Relaxed structures from a DFT study of Mn on Si's site in Si (Fd-3m)

They can include metastable forms and reference structures, such as a clean host or a free molecule. Learned potentials proposed many of the starting structures, and made any amorphous part.

A periodic cell (MnSi215, charge +1, net moment 2 μB), relaxed in HSE06:
216
Lattice="16.3327 0 0 0 0 16.3327 0 -16.3327 0" pbc="T T T"
Si 0.682 -15.651 0.684
Si 11.567 -15.651 0.683
Si 6.127 -15.65 0.683
Si 3.404 -12.928 0.681
Si 8.847 -12.929 0.681
Si 14.291 -12.928 0.683
Si 0.683 -10.206 0.683
Si 6.125 -10.207 0.681
Si 11.568 -10.208 0.681
Si 3.404 -7.486 0.681
Si 8.847 -7.486 0.681
Si 14.289 -7.488 0.683
Si 0.681 -4.765 0.683
Si 6.125 -4.765 0.681
Si 11.568 -4.765 0.681
Si 3.405 -2.042 0.683
Si 8.845 -2.044 0.683
Si 14.29 -2.042 0.684
Si 4.765 -14.29 2.041
Si 10.207 -14.29 2.042
Si 15.652 -14.289 2.041
Si 2.043 -11.568 2.041
Si 7.486 -11.568 2.041
Si 12.929 -11.568 2.042
Si 4.764 -8.847 2.041
Si 10.208 -8.847 2.041
Si 15.652 -8.847 2.041
Si 2.043 -6.126 2.042
Si 7.486 -6.125 2.041
Si 12.929 -6.126 2.041
Si 4.765 -3.404 2.042
Si 10.207 -3.404 2.041
Si 15.652 -3.404 2.041
Si 2.044 -0.68 2.041
Si 7.486 -0.68 2.041
Si 12.928 -0.68 2.041
Si 3.405 -15.651 3.4
Si 14.29 -15.651 3.399
Si 8.845 -15.65 3.4
Si 0.681 -12.928 3.4
Si 6.125 -12.929 3.402
Si 11.568 -12.928 3.402
Si 3.404 -10.207 3.402
Si 8.847 -10.207 3.402
Si 14.289 -10.205 3.4
Si 0.683 -7.488 3.4
Si 6.125 -7.486 3.402
Si 11.568 -7.486 3.402
Si 3.404 -4.765 3.402
Si 8.847 -4.765 3.402
Si 14.291 -4.765 3.4
Si 0.682 -2.042 3.399
Si 6.127 -2.044 3.4
Si 11.567 -2.042 3.4
Si 2.046 -14.287 4.759
Si 7.486 -14.29 4.762
Si 12.931 -14.292 4.761
Si 4.765 -11.568 4.763
Si 10.208 -11.569 4.763
Si 15.657 -11.562 4.757
Si 2.043 -8.846 4.762
Si 7.486 -8.847 4.763
Si 12.929 -8.847 4.762
Si 4.764 -6.125 4.763
Si 10.207 -6.125 4.763
Si 15.648 -6.131 4.757
Si 2.041 -3.402 4.761
Si 7.486 -3.404 4.762
Si 12.926 -3.406 4.759
Si 4.77 -0.676 4.757
Si 10.202 -0.685 4.757
Si 15.652 -0.68 4.756
Si 0.681 -15.652 6.112
Si 6.127 -15.651 6.123
Si 11.557 -15.647 6.112
Si 3.404 -12.929 6.124
Si 8.847 -12.929 6.123
Si 14.286 -12.918 6.112
Si 0.681 -10.205 6.123
Si 6.125 -10.207 6.123
Si 11.568 -10.207 6.123
Si 3.404 -7.486 6.123
Si 8.847 -7.486 6.123
Si 14.291 -7.488 6.123
Si 0.686 -4.776 6.113
Si 6.125 -4.765 6.123
Si 11.568 -4.764 6.124
Si 3.415 -2.047 6.113
Si 8.845 -2.042 6.123
Si 14.291 -2.042 6.112
Si 4.769 -14.287 7.482
Si 10.206 -14.292 7.486
Si 15.67 -14.273 7.467
Si 2.046 -11.564 7.482
Si 7.486 -11.568 7.485
Si 12.931 -11.566 7.487
Si 4.765 -8.846 7.485
Si 10.207 -8.847 7.484
Si 15.652 -8.847 7.484
Si 2.041 -6.127 7.487
Si 7.486 -6.126 7.485
Si 12.926 -6.13 7.482
Si 4.766 -3.402 7.487
Si 10.203 -3.406 7.482
Si 15.635 -3.421 7.468
Si 2.06 -0.663 7.468
Si 7.486 -0.68 7.484
Si 12.912 -0.698 7.468
Si 3.416 -15.652 8.846
Si 8.843 -15.651 8.846
Si 14.215 -15.576 8.77
Si 0.681 -12.917 8.846
Si 6.127 -12.928 8.846
Si 11.557 -12.918 8.841
Si 3.405 -10.205 8.846
Si 8.845 -10.206 8.845
Si 14.29 -10.204 8.846
Si 0.682 -7.489 8.846
Si 6.127 -7.488 8.845
Si 11.567 -7.488 8.846
Si 3.415 -4.775 8.841
Si 8.845 -4.765 8.846
Si 14.291 -4.777 8.846
Si 0.756 -2.117 8.771
Si 6.129 -2.042 8.846
Si 11.556 -2.042 8.846
Si 2.06 -14.273 10.19
Si 7.486 -14.289 10.208
Si 12.912 -14.273 10.225
Si 4.771 -11.562 10.204
Si 10.202 -11.563 10.212
Si 15.652 -11.561 10.208
Si 2.044 -8.847 10.208
Si 7.486 -8.847 10.208
Si 12.928 -8.847 10.208
Si 4.77 -6.131 10.212
Si 10.201 -6.131 10.204
Si 15.652 -6.133 10.208
Si 2.06 -3.42 10.225
Si 7.486 -3.404 10.208
Si 12.912 -3.421 10.19
Si 4.772 -0.68 10.208
Si 10.2 -0.681 10.208
Mn 15.652 -0.68 10.209
Si 6.129 -15.651 11.57
Si 11.557 -15.652 11.569
Si 0.757 -15.575 11.645
Si 3.415 -12.918 11.574
Si 8.845 -12.928 11.569
Si 14.291 -12.917 11.569
Si 0.682 -10.204 11.57
Si 6.127 -10.205 11.571
Si 11.568 -10.206 11.569
Si 3.405 -7.488 11.569
Si 8.845 -7.488 11.571
Si 14.29 -7.49 11.57
Si 0.681 -4.776 11.569
Si 6.127 -4.765 11.569
Si 11.557 -4.776 11.574
Si 14.215 -2.118 11.645
Si 3.416 -2.042 11.569
Si 8.843 -2.042 11.57
Si 4.767 -14.292 12.929
Si 10.203 -14.287 12.934
Si 15.635 -14.273 12.948
Si 2.041 -11.566 12.929
Si 7.486 -11.568 12.931
Si 12.927 -11.564 12.934
Si 4.765 -8.847 12.931
Si 10.207 -8.846 12.931
Si 15.652 -8.847 12.932
Si 2.046 -6.13 12.934
Si 7.486 -6.126 12.931
Si 12.931 -6.127 12.929
Si 4.769 -3.406 12.934
Si 10.205 -3.402 12.929
Si 15.67 -3.421 12.948
Si 2.06 -0.698 12.948
Si 7.486 -0.68 12.932
Si 12.912 -0.663 12.948
Si 8.845 -15.651 14.293
Si 14.291 -15.652 14.304
Si 3.415 -15.647 14.303
Si 0.686 -12.918 14.303
Si 6.126 -12.928 14.292
Si 11.568 -12.929 14.292
Si 3.404 -10.207 14.292
Si 8.847 -10.208 14.292
Si 14.291 -10.205 14.293
Si 0.681 -7.488 14.293
Si 6.125 -7.486 14.292
Si 11.568 -7.486 14.292
Si 3.404 -4.764 14.292
Si 8.846 -4.765 14.292
Si 14.286 -4.776 14.303
Si 0.681 -2.042 14.304
Si 6.127 -2.042 14.293
Si 11.557 -2.047 14.303
Si 2.041 -14.292 15.655
Si 7.486 -14.29 15.653
Si 12.927 -14.287 15.657
Si 4.764 -11.569 15.652
Si 10.207 -11.568 15.653
Si 15.648 -11.562 15.658
Si 2.043 -8.847 15.653
Si 7.486 -8.847 15.653
Si 12.929 -8.846 15.653
Si 4.765 -6.125 15.653
Si 10.208 -6.125 15.652
Si 15.657 -6.131 15.659
Si 2.046 -3.406 15.657
Si 7.486 -3.404 15.653
Si 12.931 -3.402 15.655
Si 4.771 -0.685 15.659
Si 10.202 -0.676 15.659
Si 15.652 -0.68 15.66

A periodic cell (MnSi215, net moment 3 μB), relaxed in HSE06:
216
Lattice="16.3327 0 0 0 0 16.3327 0 -16.3327 0" pbc="T T T"
Si 0.683 -15.65 0.687
Si 6.135 -15.65 0.683
Si 11.561 -15.65 0.688
Si 3.408 -12.925 0.683
Si 8.845 -12.928 0.677
Si 14.289 -12.922 0.688
Si 0.683 -10.198 0.683
Si 6.125 -10.208 0.68
Si 11.568 -10.206 0.677
Si 3.405 -7.488 0.677
Si 8.847 -7.486 0.68
Si 14.289 -7.496 0.683
Si 0.683 -4.772 0.688
Si 6.127 -4.765 0.677
Si 11.565 -4.768 0.683
Si 3.411 -2.044 0.688
Si 8.837 -2.044 0.683
Si 14.289 -2.044 0.687
Si 4.771 -14.288 2.039
Si 10.201 -14.288 2.044
Si 15.652 -14.286 2.041
Si 2.045 -11.562 2.039
Si 7.486 -11.569 2.041
Si 12.927 -11.562 2.044
Si 4.764 -8.847 2.041
Si 10.208 -8.847 2.041
Si 15.652 -8.847 2.041
Si 2.045 -6.132 2.044
Si 7.486 -6.125 2.041
Si 12.927 -6.132 2.039
Si 4.771 -3.406 2.044
Si 10.201 -3.406 2.039
Si 15.652 -3.407 2.041
Si 2.047 -0.68 2.041
Si 7.486 -0.68 2.041
Si 12.926 -0.68 2.041
Si 3.411 -15.65 3.395
Si 8.837 -15.65 3.4
Si 14.289 -15.65 3.396
Si 0.683 -12.922 3.395
Si 6.127 -12.928 3.406
Si 11.565 -12.925 3.4
Si 3.405 -10.206 3.406
Si 8.847 -10.208 3.403
Si 14.289 -10.198 3.4
Si 0.683 -7.496 3.4
Si 6.125 -7.486 3.403
Si 11.568 -7.487 3.406
Si 3.408 -4.768 3.4
Si 8.845 -4.765 3.406
Si 14.289 -4.772 3.395
Si 0.683 -2.044 3.396
Si 6.135 -2.044 3.4
Si 11.561 -2.044 3.395
Si 2.049 -14.284 4.748
Si 15.656 -11.553 4.749
Si 15.649 -6.14 4.749
Si 12.923 -3.41 4.748
Si 4.779 -0.677 4.749
Si 10.193 -0.684 4.749
Si 15.652 -0.68 4.75
Si 7.484 -14.29 4.769
Si 12.928 -14.288 4.755
Si 4.764 -11.568 4.766
Si 10.207 -11.568 4.767
Si 2.043 -8.848 4.769
Si 7.486 -8.847 4.764
Si 12.929 -8.845 4.77
Si 4.765 -6.126 4.767
Si 10.208 -6.125 4.766
Si 2.045 -3.405 4.755
Si 7.488 -3.404 4.77
Si 6.123 -15.652 6.129
Si 11.549 -15.651 6.096
Si 0.687 -15.646 6.096
Si 3.402 -12.931 6.125
Si 8.848 -12.929 6.129
Si 14.29 -12.909 6.096
Si 0.681 -10.21 6.129
Si 6.126 -10.207 6.126
Si 11.568 -10.209 6.129
Si 3.404 -7.485 6.129
Si 8.847 -7.486 6.126
Si 14.291 -7.484 6.129
Si 0.682 -4.784 6.096
Si 6.124 -4.764 6.129
Si 11.57 -4.763 6.125
Si 3.424 -2.043 6.095
Si 8.849 -2.042 6.129
Si 14.285 -2.048 6.097
Si 15.66 -14.266 7.436
Si 15.645 -3.427 7.437
Si 2.067 -0.673 7.436
Si 12.906 -0.688 7.437
Si 4.757 -14.293 7.491
Si 10.212 -14.295 7.486
Si 2.04 -11.576 7.491
Si 7.485 -11.569 7.488
Si 12.934 -11.573 7.486
Si 4.764 -8.848 7.488
Si 10.208 -8.846 7.488
Si 15.652 -8.847 7.488
Si 2.038 -6.121 7.486
Si 7.487 -6.125 7.488
Si 12.933 -6.117 7.491
Si 4.76 -3.399 7.486
Si 10.215 -3.4 7.491
Si 7.486 -0.68 7.488
Si 14.27 -15.63 8.719
Si 0.703 -2.063 8.719
Si 3.391 -15.659 8.848
Si 8.849 -15.653 8.848
Si 0.674 -12.942 8.848
Si 6.123 -12.931 8.848
Si 11.581 -12.942 8.849
Si 3.402 -10.21 8.848
Si 8.849 -10.21 8.847
Si 14.292 -10.21 8.848
Si 0.68 -7.484 8.848
Si 6.123 -7.484 8.847
Si 11.571 -7.483 8.848
Si 3.391 -4.752 8.849
Si 8.85 -4.762 8.848
Si 14.298 -4.752 8.849
Si 6.123 -2.041 8.848
Si 11.581 -2.034 8.849
Si 2.012 -14.321 10.218
Si 7.486 -14.292 10.208
Si 12.96 -14.321 10.197
Si 4.759 -11.574 10.21
Si 10.214 -11.574 10.206
Si 15.652 -11.573 10.208
Si 2.041 -8.847 10.208
Si 7.486 -8.847 10.208
Si 12.931 -8.847 10.208
Si 4.759 -6.119 10.206
Si 10.214 -6.119 10.21
Si 15.652 -6.12 10.208
Si 2.012 -3.373 10.197
Si 7.486 -3.402 10.208
Si 12.96 -3.373 10.219
Si 4.76 -0.68 10.208
Si 10.213 -0.68 10.208
Mn 15.652 -0.681 10.208
Si 6.123 -15.653 11.568
Si 11.581 -15.659 11.567
Si 3.391 -12.942 11.566
Si 8.85 -12.931 11.568
Si 14.298 -12.942 11.567
Si 0.68 -10.21 11.568
Si 6.123 -10.21 11.568
Si 11.571 -10.21 11.568
Si 3.401 -7.483 11.568
Si 8.849 -7.484 11.568
Si 14.292 -7.484 11.568
Si 0.674 -4.752 11.567
Si 6.122 -4.762 11.568
Si 11.581 -4.752 11.567
Si 3.391 -2.034 11.567
Si 8.849 -2.041 11.568
Si 0.703 -15.63 11.697
Si 14.27 -2.063 11.697
Si 4.76 -14.295 12.93
Si 10.215 -14.293 12.924
Si 2.038 -11.573 12.93
Si 7.487 -11.569 12.928
Si 12.933 -11.576 12.924
Si 4.764 -8.846 12.928
Si 10.208 -8.848 12.928
Si 15.652 -8.847 12.927
Si 2.039 -6.118 12.924
Si 7.485 -6.125 12.928
Si 12.934 -6.121 12.93
Si 4.757 -3.4 12.924
Si 10.212 -3.399 12.93
Si 7.486 -0.68 12.927
Si 15.644 -14.267 12.979
Si 15.66 -3.427 12.979
Si 2.066 -0.688 12.979
Si 12.905 -0.673 12.979
Si 3.424 -15.651 14.32
Si 8.849 -15.652 14.287
Si 14.285 -15.646 14.319
Si 0.682 -12.909 14.32
Si 6.124 -12.929 14.287
Si 11.57 -12.931 14.29
Si 3.404 -10.209 14.287
Si 8.846 -10.207 14.29
Si 14.291 -10.21 14.287
Si 0.681 -7.484 14.286
Si 6.126 -7.486 14.29
Si 11.568 -7.485 14.287
Si 3.402 -4.763 14.29
Si 8.848 -4.765 14.287
Si 14.29 -4.785 14.32
Si 0.687 -2.048 14.319
Si 6.123 -2.042 14.286
Si 11.548 -2.043 14.32
Si 7.488 -14.29 15.646
Si 4.765 -11.568 15.649
Si 10.208 -11.568 15.649
Si 2.043 -8.845 15.646
Si 12.929 -8.849 15.646
Si 4.764 -6.125 15.649
Si 10.207 -6.126 15.649
Si 7.484 -3.404 15.646
Si 2.045 -14.288 15.66
Si 12.923 -14.284 15.668
Si 15.649 -11.554 15.667
Si 7.486 -8.847 15.652
Si 15.656 -6.14 15.667
Si 2.049 -3.41 15.668
Si 12.927 -3.405 15.661
Si 4.779 -0.684 15.667
Si 10.193 -0.677 15.667
Si 15.652 -0.68 15.666

A periodic cell (MnSi215, charge -1, net moment 4 μB), relaxed in HSE06:
216
Lattice="16.3327 0 0 0 0 16.3327 0 -16.3327 0" pbc="T T T"
Si 0.682 -15.652 0.681
Si 6.131 -15.652 0.68
Si 11.564 -15.652 0.683
Si 3.407 -12.931 0.681
Si 8.845 -12.931 0.678
Si 14.29 -12.928 0.683
Si 0.684 -10.197 0.691
Si 6.125 -10.208 0.68
Si 11.567 -10.21 0.679
Si 3.405 -7.484 0.678
Si 8.847 -7.485 0.68
Si 14.288 -7.496 0.691
Si 0.683 -4.765 0.683
Si 6.127 -4.763 0.677
Si 11.565 -4.763 0.681
Si 3.408 -2.042 0.682
Si 8.841 -2.042 0.68
Si 14.29 -2.042 0.681
Si 4.77 -14.291 2.04
Si 10.203 -14.291 2.043
Si 15.652 -14.291 2.041
Si 2.045 -11.569 2.041
Si 7.486 -11.569 2.041
Si 12.927 -11.569 2.042
Si 4.764 -8.847 2.041
Si 10.208 -8.847 2.041
Si 15.652 -8.847 2.041
Si 2.045 -6.124 2.042
Si 7.486 -6.124 2.041
Si 12.927 -6.125 2.041
Si 4.77 -3.402 2.042
Si 10.202 -3.403 2.04
Si 15.652 -3.403 2.041
Si 2.045 -0.68 2.041
Si 7.486 -0.68 2.041
Si 12.928 -0.68 2.041
Si 3.408 -15.651 3.4
Si 8.841 -15.652 3.403
Si 14.29 -15.652 3.401
Si 0.683 -12.928 3.4
Si 6.127 -12.931 3.405
Si 11.566 -12.931 3.402
Si 3.405 -10.21 3.404
Si 8.847 -10.208 3.403
Si 14.289 -10.197 3.392
Si 0.684 -7.496 3.392
Si 6.125 -7.485 3.403
Si 11.567 -7.484 3.404
Si 3.407 -4.762 3.402
Si 8.845 -4.763 3.405
Si 14.29 -4.765 3.4
Si 0.682 -2.042 3.401
Si 6.131 -2.041 3.403
Si 11.564 -2.042 3.4
Si 15.655 -11.545 4.74
Si 15.65 -6.149 4.739
Si 2.043 -14.293 4.76
Si 7.483 -14.293 4.77
Si 12.93 -14.288 4.762
Si 4.764 -11.572 4.766
Si 10.206 -11.571 4.766
Si 2.045 -8.846 4.764
Si 7.486 -8.847 4.764
Si 12.927 -8.848 4.764
Si 4.766 -6.123 4.765
Si 10.208 -6.122 4.766
Si 2.042 -3.405 4.761
Si 7.489 -3.401 4.77
Si 12.929 -3.4 4.76
Si 4.769 -0.683 4.759
Si 10.203 -0.678 4.76
Si 15.653 -0.68 4.762
Si 6.119 -15.653 6.132
Si 11.57 -15.659 6.119
Si 0.68 -15.649 6.121
Si 3.401 -12.932 6.127
Si 8.85 -12.935 6.129
Si 14.293 -12.892 6.086
Si 0.683 -10.205 6.123
Si 6.127 -10.211 6.125
Si 11.566 -10.207 6.126
Si 3.407 -7.486 6.126
Si 8.845 -7.483 6.125
Si 14.29 -7.488 6.123
Si 0.679 -4.802 6.086
Si 6.122 -4.759 6.129
Si 11.572 -4.761 6.127
Si 3.403 -2.034 6.118
Si 8.854 -2.04 6.132
Si 14.293 -2.045 6.121
Si 15.652 -14.235 7.43
Si 15.654 -3.459 7.43
Si 4.745 -14.303 7.497
Si 10.218 -14.294 7.488
Si 2.043 -11.566 7.488
Si 7.483 -11.576 7.488
Si 12.93 -11.567 7.483
Si 4.77 -8.846 7.486
Si 10.203 -8.848 7.486
Si 15.653 -8.847 7.485
Si 2.042 -6.127 7.483
Si 7.489 -6.118 7.488
Si 12.929 -6.128 7.488
Si 4.755 -3.4 7.488
Si 10.227 -3.391 7.497
Si 2.021 -0.702 7.481
Si 7.486 -0.68 7.49
Si 12.953 -0.66 7.483
Si 8.854 -15.655 8.849
Si 14.314 -15.571 8.766
Si 0.68 -12.926 8.843
Si 6.119 -12.937 8.848
Si 3.408 -10.205 8.846
Si 8.841 -10.209 8.847
Si 14.29 -10.207 8.847
Si 0.682 -7.487 8.846
Si 6.131 -7.485 8.847
Si 11.564 -7.488 8.846
Si 8.853 -4.756 8.848
Si 14.292 -4.767 8.843
Si 0.659 -2.122 8.764
Si 6.118 -2.039 8.849
Si 3.368 -15.661 8.855
Si 11.57 -12.924 8.854
Si 3.402 -4.77 8.854
Si 11.605 -2.033 8.856
Si 2.021 -14.287 10.229
Si 7.486 -14.296 10.208
Si 12.952 -14.288 10.187
Si 4.769 -11.564 10.21
Si 10.203 -11.565 10.206
Si 15.652 -11.567 10.208
Si 2.045 -8.847 10.208
Si 7.486 -8.847 10.208
Si 12.928 -8.847 10.208
Si 4.769 -6.129 10.205
Si 10.203 -6.129 10.21
Si 15.652 -6.126 10.208
Si 2.02 -3.406 10.186
Si 7.486 -3.398 10.208
Si 12.952 -3.407 10.23
Si 4.747 -0.68 10.208
Si 10.225 -0.68 10.208
Mn 15.653 -0.681 10.208
Si 6.118 -15.655 11.566
Si 11.605 -15.661 11.56
Si 0.659 -15.57 11.649
Si 3.403 -12.923 11.562
Si 8.853 -12.937 11.568
Si 14.293 -12.926 11.573
Si 0.682 -10.207 11.569
Si 6.131 -10.208 11.569
Si 11.564 -10.206 11.569
Si 3.408 -7.488 11.569
Si 8.841 -7.485 11.569
Si 14.29 -7.487 11.569
Si 0.679 -4.767 11.572
Si 6.119 -4.756 11.567
Si 11.569 -4.77 11.562
Si 3.367 -2.032 11.56
Si 8.854 -2.039 11.566
Si 14.312 -2.123 11.65
Si 4.755 -14.294 12.927
Si 10.227 -14.303 12.918
Si 2.042 -11.567 12.933
Si 7.489 -11.576 12.928
Si 12.929 -11.566 12.927
Si 4.769 -8.848 12.93
Si 10.202 -8.846 12.93
Si 15.652 -8.847 12.93
Si 2.043 -6.128 12.927
Si 7.483 -6.118 12.928
Si 12.93 -6.127 12.933
Si 4.745 -3.391 12.918
Si 10.217 -3.4 12.927
Si 2.019 -0.659 12.933
Si 7.486 -0.68 12.925
Si 12.951 -0.702 12.934
Si 15.654 -14.235 12.986
Si 15.65 -3.458 12.986
Si 3.402 -15.659 14.297
Si 8.853 -15.653 14.284
Si 14.292 -15.649 14.294
Si 0.679 -12.891 14.329
Si 6.122 -12.935 14.286
Si 11.572 -12.932 14.288
Si 3.407 -10.207 14.29
Si 8.845 -10.211 14.29
Si 14.289 -10.205 14.293
Si 0.683 -7.488 14.293
Si 6.127 -7.483 14.29
Si 11.565 -7.486 14.29
Si 3.4 -4.761 14.288
Si 8.85 -4.759 14.286
Si 14.293 -4.802 14.33
Si 0.679 -2.045 14.294
Si 6.119 -2.04 14.284
Si 11.569 -2.034 14.298
Si 7.489 -14.293 15.645
Si 4.766 -11.571 15.65
Si 10.208 -11.572 15.649
Si 4.764 -6.122 15.649
Si 10.206 -6.123 15.65
Si 7.483 -3.401 15.645
Si 2.042 -14.288 15.654
Si 12.929 -14.294 15.655
Si 15.65 -11.545 15.676
Si 2.045 -8.847 15.652
Si 7.486 -8.847 15.651
Si 12.927 -8.846 15.652
Si 15.655 -6.149 15.676
Si 2.043 -3.4 15.655
Si 12.93 -3.405 15.654
Si 4.769 -0.678 15.656
Si 10.203 -0.683 15.657
Si 15.652 -0.68 15.654
